Relaxed surfaces of WO3 (P21/c)

Miller indices refer to the conventional cell with roughly a = 7.3 Å, b = 7.5 Å, c = 10.5 Å, beta = 133.1°. A slab's termination, or an adsorbate's site, needn't be the most stable one. Unless it was free, the lattice is the bulk crystal's, which may come from another functional.

A (100) slab (48 O and 16 W atoms), relaxed in r2SCAN with the first 40 atoms held:
64
Lattice="7.5535 0 0 0 10.6028 0 0 0 28.4588" pbc="T T F"
W 3.97 0.23 11.383
W 7.361 5.531 11.383
O 1.96 0.751 11.537
O 1.817 6.052 11.537
O 5.737 0.1 11.564
O 5.593 5.401 11.564
W 0.193 0.621 11.718
W 3.584 5.922 11.718
O 0.256 4.312 12.736
O 3.523 4.298 12.729
O 0.254 9.6 12.729
O 3.52 9.613 12.736
O 4.046 1.631 13.03
O 7.285 6.933 13.03
O 7.473 1.689 13.086
O 3.858 6.991 13.086
W 4.004 3.058 14.052
O 5.736 3.489 14.107
W 7.326 8.36 14.052
O 5.594 8.791 14.107
O 1.959 2.946 14.352
W 0.228 3.377 14.407
O 1.817 8.248 14.352
W 3.549 8.679 14.407
O 3.696 4.746 15.373
O 0.269 4.804 15.428
O 0.081 10.048 15.373
O 3.508 10.106 15.428
O 4.033 2.124 15.723
O 7.299 2.137 15.73
O 4.031 7.439 15.73
O 7.297 7.425 15.723
W 7.361 0.513 16.741
W 3.97 5.815 16.741
O 5.593 0.383 16.922
O 1.817 1.035 16.895
O 5.737 5.685 16.922
O 1.96 6.336 16.895
W 3.584 0.905 17.076
W 0.193 6.206 17.076
O 0.294 9.478 7.412
O 4.083 6.509 8.019
O 5.79 8.446 8.656
O 2.084 8.116 8.762
W 0.195 8.554 8.826
W 3.99 7.94 8.9
O 3.756 10.116 9.809
O 7.438 6.56 9.896
O 3.76 5.004 10.188
O 0.268 9.657 10.154
O 7.276 1.693 10.42
O 4.128 7.525 10.611
O 3.425 4.212 17.848
O 0.277 10.044 18.039
O 7.285 2.08 18.305
O 3.794 6.733 18.271
O 3.797 1.621 18.649
O 0.116 5.177 18.563
W 7.359 3.183 19.633
W 3.564 3.797 19.558
O 5.47 3.621 19.697
O 1.763 3.291 19.803
O 3.471 5.228 20.44
O 7.26 2.259 21.047

A (010) slab (48 O and 16 W atoms), relaxed in r2SCAN with the first 28 atoms held:
64
Lattice="7.3412 0 0 -0.0934 7.7396 0 0 0 29.9902" pbc="T T F"
O -0.026 2.157 12.85
O 1.509 7.697 12.838
W 1.832 1.697 12.879
W 1.753 5.547 12.913
O 3.602 6.042 12.852
O 5.226 3.907 13.026
O 2.022 3.832 13.187
W 5.494 2.192 13.299
W 5.415 6.042 13.334
O 5.739 0.043 13.374
O 3.646 1.698 13.36
O -0.067 5.582 13.362
O 1.537 1.821 14.924
O 1.998 6.033 14.923
O 5.715 2.163 15.066
O 5.161 5.691 15.066
O 3.65 1.713 16.627
O 2.021 3.913 16.615
O 7.27 5.567 16.629
W 1.791 2.173 16.656
W 1.777 6.062 16.69
O 5.646 7.702 16.803
O 1.602 0.038 16.963
W 5.471 1.678 17.076
O -0.022 2.172 17.137
W 5.456 5.567 17.111
O 3.598 6.027 17.139
O 5.226 3.827 17.151
O 1.755 1.841 7.176
O 4.965 5.606 7.769
W 1.901 2.107 8.832
O 3.823 1.882 8.931
O 1.953 3.938 8.86
O 0.051 5.666 8.874
O 1.848 7.643 9.124
O 0.06 1.921 9.287
O 5.571 7.679 9.297
W 5.573 5.503 9.376
W 1.847 5.891 9.406
W 5.541 1.672 9.62
O 5.599 3.692 9.567
O 3.586 5.708 9.784
O 2.074 2.019 11.142
O 1.316 5.642 11.122
O 5.251 1.626 11.336
O 5.694 5.894 11.339
O 2.088 2.029 18.673
O 1.536 5.626 18.655
O 5.264 1.723 18.839
O 5.915 6.063 18.845
O 3.684 5.528 20.172
W 1.809 1.688 20.361
O 1.653 7.666 20.362
W 1.689 5.474 20.619
W 5.395 5.878 20.573
O 7.28 1.795 20.736
O 1.687 3.664 20.773
O 5.407 3.852 20.966
O 3.519 1.817 21.078
O 7.193 5.653 21.065
O 5.26 7.555 21.099
W 5.445 2.044 21.18
O 2.275 5.926 22.174
O 5.581 1.941 22.853

A (10-1) slab (48 O and 16 W atoms), relaxed in r2SCAN with the first 28 atoms held:
64
Lattice="7.5537 0 0 0 7.7402 0 0 0 29.4214" pbc="T T F"
O 0.08 0.07 12.642
O 3.509 0.151 12.642
O 1.817 2.271 12.64
O 5.594 6.026 12.599
W 7.361 1.789 12.89
W 3.584 2.303 12.861
W 7.326 5.678 12.858
W 3.549 6.154 12.893
O 5.593 1.821 13.111
O 7.286 3.941 13.109
O 3.857 4.021 13.109
O 1.818 5.806 13.152
O 0.256 1.846 14.711
O 3.523 1.831 14.715
O 4.031 6.175 14.707
O 7.298 6.16 14.711
O 5.736 2.2 16.27
O 3.697 3.985 16.313
O 0.268 4.065 16.313
O 1.96 6.185 16.311
W 4.004 1.852 16.528
W 0.193 6.217 16.531
W 0.228 2.328 16.563
W 3.97 5.703 16.561
O 4.045 0.115 16.779
O 7.473 0.195 16.779
O 1.959 1.98 16.822
O 5.737 5.735 16.781
O 7.359 6.079 7.249
O 3.578 1.84 7.25
O 5.744 1.968 8.827
O 1.967 5.945 8.83
W 3.822 1.79 8.927
O 0.019 3.951 8.872
O 3.794 3.962 8.881
W 0.05 6.123 8.926
O 0.022 0.18 9.189
O 1.832 2.008 9.229
O 5.611 5.902 9.228
O 3.8 7.732 9.184
W 0.004 2.235 9.309
W 3.785 5.679 9.313
O 3.955 2.205 11.045
O 7.262 2.372 11.039
O 3.491 5.552 11.043
O 0.174 5.705 11.048
O 7.379 2.301 18.374
O 4.063 2.454 18.379
O 0.292 5.634 18.383
O 3.599 5.801 18.377
W 3.769 2.327 20.109
W 7.55 5.771 20.113
O 7.532 0.085 20.232
O 3.754 0.274 20.238
O 1.942 2.104 20.194
O 5.721 5.998 20.193
W 7.504 1.883 20.496
O 3.76 4.044 20.541
O 7.535 4.055 20.55
W 3.732 6.216 20.495
O 5.586 2.061 20.591
O 1.81 6.038 20.594
O 0.195 1.927 22.172
O 3.976 6.166 22.171

A (100) slab (72 O and 24 W atoms), relaxed in r2SCAN with the first 20 atoms held:
96
Lattice="7.5537 0 0 0 10.6034 0 0 0 33.8174" pbc="T T F"
O 0.268 4.805 15.428
O 3.509 10.107 15.428
O 4.033 2.124 15.723
O 7.3 2.138 15.73
O 4.031 7.439 15.73
O 7.298 7.426 15.723
W 7.361 0.513 16.741
W 3.97 5.815 16.741
O 5.593 0.384 16.923
O 1.817 1.034 16.895
O 5.737 5.686 16.923
O 1.96 6.336 16.895
W 3.584 0.905 17.076
W 0.193 6.207 17.076
O 0.254 4.583 18.087
O 3.521 4.596 18.094
O 0.256 9.898 18.094
O 3.523 9.884 18.087
O 7.286 1.915 18.389
O 4.045 7.217 18.389
O 3.893 8.506 7.715
O 0.127 8.644 7.828
W 3.937 8.635 9.392
W 0.169 8.739 9.507
O 1.973 8.523 9.827
O 5.712 8.873 9.768
O 3.606 10.476 9.876
O 0.174 10.54 9.966
O 3.974 6.905 10.097
O 3.501 4.216 10.284
O 7.364 6.99 10.264
O 7.322 2.727 10.477
O 5.529 0.835 11.294
W 7.331 1.266 11.334
W 3.543 5.544 11.333
O 1.766 5.934 11.433
O 1.909 1.228 11.458
O 5.628 5.4 11.545
W 3.578 0.612 11.58
W 7.338 5.859 11.757
O 0.119 9.642 12.584
O 3.44 9.838 12.617
O 0.278 4.374 12.746
O 4.021 1.894 12.946
O 3.539 4.517 12.931
O 3.846 7.309 13.023
O 7.403 1.819 13.066
O 7.202 7.012 13.071
W 7.381 8.726 14.045
O 5.603 8.932 14.135
W 4.012 3.229 14.175
O 5.734 3.602 14.195
O 1.761 8.338 14.285
W 3.582 8.545 14.333
O 1.967 2.928 14.356
W 0.247 3.352 14.401
O 0.144 10.143 15.272
O 3.572 4.71 15.425
O 3.982 2.01 18.393
O 7.41 7.181 18.545
W 7.306 3.368 19.416
O 5.587 3.792 19.462
W 3.972 8.778 19.485
O 5.793 8.986 19.532
O 1.819 3.118 19.622
W 3.542 3.491 19.642
O 1.95 8.391 19.682
W 0.172 8.597 19.773
O 0.352 10.312 20.746
O 0.151 4.901 20.751
O 3.708 10.015 20.794
O 4.015 2.203 20.886
O 3.533 4.827 20.872
O 7.275 2.346 21.071
O 4.114 7.486 21.2
O 7.435 7.682 21.233
W 0.216 0.861 22.06
W 3.975 6.108 22.238
O 1.926 1.32 22.272
O 5.787 0.786 22.384
O 5.645 5.492 22.36
W 4.011 1.176 22.484
W 0.223 5.454 22.483
O 2.025 5.885 22.523
O 0.232 3.994 23.34
O 4.053 2.505 23.533
O 0.19 10.334 23.554
O 3.58 10.419 23.72
O 3.948 6.848 23.941
O 7.38 6.784 23.851
O 1.842 8.451 24.049
O 5.581 8.801 23.99
W 7.384 8.585 24.31
W 3.617 8.688 24.426
O 7.427 8.679 25.989
O 3.661 8.818 26.103

A (012) slab (96 O and 32 W atoms), relaxed in r2SCAN with the first 40 atoms held:
128
Lattice="7.3412 0 0 -0.0934 16.9746 0 0 0 28.8855" pbc="T T F"
O 3.743 3.747 11.992
O 0.022 12.229 12.006
O 2.18 5.746 12.638
O 5.804 14.359 12.703
O 1.626 14.076 12.942
O 5.344 5.717 13.007
O 0.067 7.311 13.318
O 3.695 15.807 13.306
W 5.588 7.727 13.492
O 2.115 11.462 13.472
W 5.509 16.236 13.525
O 5.833 3.105 13.63
O 1.695 3.283 13.636
W 1.926 7.127 13.741
O 5.32 11.9 13.793
W 1.847 15.636 13.774
O 0.026 16.052 13.947
O 3.74 7.556 13.96
O 2.184 0.671 14.258
O 5.808 9.286 14.324
O 5.348 0.642 14.627
O 1.631 9.003 14.563
W 1.964 2.258 15.038
W 1.885 10.705 15.04
O 3.785 2.641 15.274
O 1.696 6.297 15.271
O 0.071 11.133 15.259
O 5.319 14.988 15.285
O 5.832 6.813 15.439
O 3.743 10.47 15.436
O 2.116 15.097 15.425
O 0.116 1.978 15.45
W 5.643 2.406 15.67
W 5.564 10.853 15.672
O 5.898 4.107 16.147
O 2.18 12.469 16.082
O 1.72 3.825 16.386
O 5.344 12.44 16.451
O 3.789 5.555 16.75
O 0.067 14.034 16.762
O 1.717 5.361 6.76
O 1.705 13.805 6.859
O 3.939 5.57 8.166
O 3.868 14.012 8.304
O 7.143 14.548 8.295
W 2.006 5.615 8.413
O 5.225 1.376 8.463
O 7.233 5.316 8.539
W 1.958 14.25 8.476
O 1.585 9.977 8.729
O 5.84 10.527 8.707
O 2.143 1.667 8.927
W 5.603 5.968 8.93
O 1.815 7.29 8.978
O 5.774 7.693 8.954
W 5.539 14.412 9.041
O 2.028 15.979 8.982
O 5.215 15.908 9.835
O 2.087 4.481 9.934
O 3.796 8.996 9.855
O -0.001 0.505 9.984
O 1.64 13.194 9.974
W 5.475 1.088 10.119
W 1.951 8.997 10.117
W 5.615 9.577 10.098
W 1.824 0.574 10.226
O 5.797 13.202 10.254
O 5.291 5.445 10.541
O -0.003 9.049 10.499
O 3.761 0.781 10.697
O 5.797 2.745 10.79
O 2.147 10.788 11.036
O 1.557 2.248 11.334
O 5.277 10.884 11.313
W 1.855 3.951 11.736
O 0.091 4.46 11.817
O 5.297 8.194 11.842
W 1.817 12.352 11.755
O 3.645 12.938 11.822
O 2.065 8.206 11.87
O 1.664 16.502 11.918
O 5.882 0.166 12.071
W 5.446 12.653 12.242
W 5.552 4.132 12.25
O 2.174 0.851 16.716
W 5.547 14.401 16.917
W 5.562 6.008 16.97
O 1.762 10.12 16.963
W 1.924 13.97 16.957
O 5.839 9.908 17.091
O 5.434 1.678 17.245
W 1.886 5.444 17.165
O 0.09 5.788 17.387
O 2.152 7.404 17.442
O 3.716 14.246 17.413
O 5.792 15.98 17.708
O 5.345 7.428 18.026
O 1.691 15.651 18.191
O 2.714 2.528 18.329
W 2.078 0.453 18.419
O 0.22 0.813 18.635
W 1.983 8.809 18.552
O 1.621 12.932 18.57
O 3.825 9.483 18.663
O 0.059 8.896 18.845
O 3.882 0.176 18.928
O 5.489 4.845 18.867
O 2.172 4.919 18.851
O 5.786 13.648 19.066
W 5.767 0.421 19.162
W 5.574 9.068 19.194
W 2.213 3.137 19.901
O 1.736 10.492 19.908
O 2.212 7.919 20
O 5.782 10.835 20.084
W 1.913 12.178 20.135
O 5.591 1.976 20.155
O 0.363 3.612 20.2
O 2.002 1.38 20.342
W 5.829 3.893 20.314
O 5.976 16.29 20.402
O 3.62 12.51 20.518
W 5.775 12.644 20.529
O 5.355 8.177 20.609
O 3.706 3.654 20.721
O 0.385 12.688 21.006
O 5.833 4.822 21.729
O 5.43 13.392 22.021

A (12-2) slab (96 O and 32 W atoms), relaxed in r2SCAN with the first 40 atoms held:
128
Lattice="10.732 0 0 -0.5606 13.0068 0 0 0 27.4559" pbc="T T F"
O 6.668 3.246 11.8
O 1.293 3.257 11.805
O 9.311 3.549 11.999
O 4.003 3.395 12.12
O 1.013 9.463 12.223
O 6.387 9.454 12.213
O 3.723 9.805 12.25
O 9.03 9.741 12.435
W 2.3 10.773 12.606
O 4.837 7.377 12.652
W 7.591 4.574 12.822
O 10.203 7.295 12.768
W 2.58 4.046 12.919
O -0.032 1.325 12.974
O 5.334 1.243 13.09
W 7.311 10.853 13.136
O 0.58 11.886 13.307
O 5.888 11.822 13.492
O 3.224 12.173 13.529
O 8.598 12.163 13.519
O 6.168 5.225 13.622
O 0.861 5.071 13.743
O 3.504 5.374 13.942
O 8.878 5.362 13.937
W -0.515 12.978 14.136
O 7.772 2.99 14.161
O 2.406 2.907 14.278
W 4.76 6.719 14.31
W -0.235 6.211 14.506
O 2.119 10.023 14.539
O 7.485 9.94 14.656
W 4.48 12.958 14.681
O 1.021 7.555 14.874
O 6.379 7.567 14.88
O 3.664 7.859 15.073
O 9.089 7.705 15.194
O 1.302 0.757 15.288
O 6.659 0.766 15.297
O 9.369 1.108 15.325
O 3.945 1.044 15.51
O 10.535 4.015 6.908
O 4.715 4.077 7.099
O 4.492 10.447 7.06
O 7.718 7.728 8.05
O 2.261 7.246 8.335
O 0.97 12.085 8.511
O 2.565 1.724 8.579
W 10.493 4.362 8.568
W -0.441 11.055 8.631
W 4.756 11.197 8.561
O 6.377 11.943 8.574
O 8.051 1.27 8.715
W 5.091 4.392 8.726
O 6.687 5.289 8.85
O 3.487 12.427 8.875
O 9.244 5.622 8.965
O 8.906 12.04 8.95
O 1.316 4.984 9.121
O 10.291 2.832 9.537
O 3.895 5.458 9.45
W 7.765 6.792 9.464
W 2.529 0.483 9.736
O 5.148 2.84 9.657
W 2.206 6.634 9.945
O -0.26 9.872 9.88
O 4.871 9.957 9.882
W 7.93 0.075 9.96
O 6.149 7.573 10.242
O 0.709 7.473 10.499
O 8.845 7.896 10.455
O 0.979 0.85 10.57
O 3.463 7.873 10.599
O 6.322 0.678 10.699
O 9.109 1.003 11.045
O 3.69 1.119 10.991
O 2.102 11.624 11.065
O 7.411 11.588 11.235
W 5.045 8.6 11.256
W 10.437 2.331 11.415
O 7.733 5.648 11.404
W 5.323 2.026 11.51
O 2.385 5.469 11.588
W 10.179 8.63 11.66
O 9.985 11.794 15.619
W 7.926 2.06 15.72
O 4.579 11.665 15.845
O 5.055 5.704 15.917
W 7.653 8.474 15.905
W 1.917 8.898 15.919
W 2.293 2.177 16.088
O 10.464 5.578 16.156
O 6.271 3.265 16.291
O 3.423 3.581 16.415
O 0.792 3.039 16.531
O 8.903 3.557 16.608
O 0.478 9.587 16.638
O 5.957 9.271 16.748
O 8.544 9.743 16.912
O 3.209 9.672 17
W 5.082 4.143 17.287
O 2.012 7.377 17.261
O 7.633 7.307 17.447
W 9.829 10.991 17.537
O 7.769 1.471 17.577
W 10.273 3.965 17.75
O 2.625 1.421 17.774
W 4.862 10.259 17.786
O 0.855 11.931 17.832
O 8.748 12.323 17.951
O 6.216 11.524 18.217
O 1.163 4.811 18.434
O 4.012 5.561 18.375
O 4.744 2.973 18.49
O 6.501 4.924 18.469
O 3.647 11.806 18.463
W 2.357 6.195 18.561
W 2.17 12.782 18.668
W 7.406 0.166 18.848
O 10.182 2.67 18.828
O 9.353 5.302 18.818
W 7.734 6.143 18.818
O 10.032 10.21 19.052
O 4.815 9.325 19.191
O 5.968 0.764 19.587
O 2.201 6.949 20.072
O 8.466 0.098 20.22
O 7.443 6.89 20.309
O 1.8 12.951 20.307

A (010) slab (48 O and 16 W atoms), relaxed in r2SCAN with the first 28 atoms held:
64
Lattice="7.3412 0 0 -0.0934 7.7396 0 0 0 29.9911" pbc="T T F"
O 1.509 7.697 12.839
W 1.832 1.697 12.88
O -0.026 2.157 12.851
W 1.753 5.547 12.914
O 3.602 6.042 12.853
O 5.226 3.907 13.027
O 2.022 3.832 13.187
W 5.494 2.192 13.3
W 5.415 6.042 13.335
O 5.739 0.043 13.375
O 3.646 1.698 13.361
O -0.067 5.582 13.363
O 1.537 1.821 14.925
O 1.998 6.033 14.924
O 5.715 2.163 15.067
O 5.161 5.691 15.066
O 3.65 1.713 16.628
O 2.021 3.913 16.616
O 7.27 5.567 16.63
W 1.791 2.173 16.656
W 1.777 6.062 16.691
O 5.646 7.702 16.804
O 1.602 0.038 16.964
W 5.471 1.678 17.077
O -0.022 2.172 17.138
W 5.456 5.567 17.111
O 3.598 6.027 17.14
O 5.226 3.827 17.152
O 2.246 5.932 7.283
O 5.207 5.638 7.71
O 3.793 1.898 8.805
O 1.953 3.773 8.881
W 1.963 5.995 8.947
O 1.95 0.133 9.109
O 0.062 1.934 9.094
O 0.101 5.727 9.095
O 5.664 0.002 9.283
W 1.89 2.055 9.275
W 5.583 5.551 9.381
O 5.611 3.698 9.536
W 5.48 1.739 9.557
O 3.617 5.758 9.706
O 2.105 2.13 11.055
O 1.539 5.604 11.181
O 5.221 1.69 11.284
O 5.688 5.908 11.369
O 2.064 2.039 18.622
O 1.504 5.56 18.707
O 5.257 1.734 18.81
O 5.729 6 18.937
O -0.007 1.888 20.285
W 1.763 5.609 20.434
O 1.894 7.567 20.455
W 1.959 1.682 20.61
O 1.947 3.872 20.708
W 5.514 5.925 20.716
O 3.818 1.858 20.896
O 5.574 4.002 20.882
O 3.686 5.804 20.897
W 5.68 2.125 21.044
O 5.577 7.643 21.11
O 0.076 5.768 21.186
O 1.583 1.768 22.281
O 5.963 2.062 22.708
